Relaxed structures: Al0.125Ga0.875Sb/Al0.1875Ga0.8125Sb on GaSb(001)

Each layer is strained to the substrate's lattice, and an alloy is one quasirandom cell.

A superlattice of the two layers (Al8Ga40Sb48), relaxed in r2SCAN:
96
Lattice="8.6394 0 0 0 8.6394 0 0 0 36.7602" pbc="T T T"
Ga 0.002 4.322 0.756
Ga 4.317 4.323 0.764
Al 0.002 8.636 0.76
Ga 4.317 8.637 0.762
Sb 2.167 0 2.304
Sb 2.158 4.32 2.296
Sb 6.481 4.326 2.287
Sb 6.472 8.63 2.295
Ga 2.163 2.163 3.833
Al 6.477 2.16 3.829
Ga 2.163 6.477 3.831
Ga 6.477 6.476 3.829
Sb 0.008 2.16 5.365
Sb 4.313 2.162 5.368
Sb 0 6.48 5.358
Sb 4.32 6.477 5.361
Ga 0.003 4.321 6.891
Ga 4.317 4.321 6.891
Ga 0.003 8.638 6.892
Ga 4.317 8.638 6.892
Sb 6.48 0 8.419
Sb 2.162 4.322 8.418
Sb 6.477 4.32 8.415
Sb 2.16 8.637 8.422
Ga 2.162 2.163 9.946
Ga 6.477 2.163 9.945
Ga 2.163 6.477 9.945
Ga 6.477 6.477 9.945
Sb 0 2.167 11.472
Sb 4.32 2.159 11.48
Sb 0.003 6.472 11.468
Sb 4.317 6.48 11.477
Ga 0.002 4.322 13.003
Ga 4.318 4.322 13.005
Al 0.001 8.636 13.008
Ga 4.317 8.637 13.01
Sb 2.161 4.32 14.537
Sb 6.478 4.326 14.53
Sb 6.472 8.63 14.543
Sb 2.168 0 14.551
Ga 2.166 2.166 16.075
Al 6.476 2.164 16.073
Ga 2.165 6.474 16.074
Ga 6.475 6.472 16.072
Sb 0.008 2.168 17.606
Sb 4.313 2.163 17.615
Sb 0 6.472 17.599
Sb 4.32 6.476 17.608
Ga 0.002 4.322 19.139
Ga 4.317 4.322 19.14
Al 0.003 8.638 19.142
Ga 4.317 8.638 19.139
Sb 6.468 0 20.675
Sb 2.163 4.323 20.671
Sb 6.476 4.32 20.667
Sb 2.171 8.636 20.679
Ga 2.17 2.162 22.2
Ga 6.47 2.163 22.2
Ga 2.169 6.477 22.204
Ga 6.47 6.477 22.201
Sb 0 2.16 23.719
Sb 4.32 2.162 23.742
Sb -0.001 6.48 23.72
Sb 4.32 6.478 23.744
Al -0.001 0.001 25.264
Ga 4.32 0 25.274
Al -0.001 4.32 25.263
Ga 4.32 4.32 25.273
Sb 2.166 0 26.809
Sb 6.473 0 26.809
Sb 2.169 4.32 26.805
Sb 6.471 4.32 26.805
Ga 2.169 2.163 28.337
Ga 6.47 2.163 28.337
Ga 2.169 6.477 28.337
Ga 6.47 6.477 28.337
Sb 0 2.168 29.857
Sb 4.32 2.159 29.875
Sb 0 6.472 29.857
Sb 4.32 6.481 29.875
Al 0 0.001 31.397
Ga 4.32 0 31.406
Ga 0 4.32 31.395
Ga 4.32 4.32 31.4
Sb 2.167 0.001 32.938
Sb 6.472 0 32.939
Sb 2.161 4.319 32.925
Sb 6.478 4.32 32.927
Ga 2.166 2.166 34.462
Ga 6.473 2.166 34.462
Ga 2.166 6.474 34.457
Ga 6.473 6.474 34.461
Sb 0 2.167 35.984
Sb 4.319 2.163 35.998
Sb 0.003 6.472 35.979
Sb 4.317 6.476 35.993
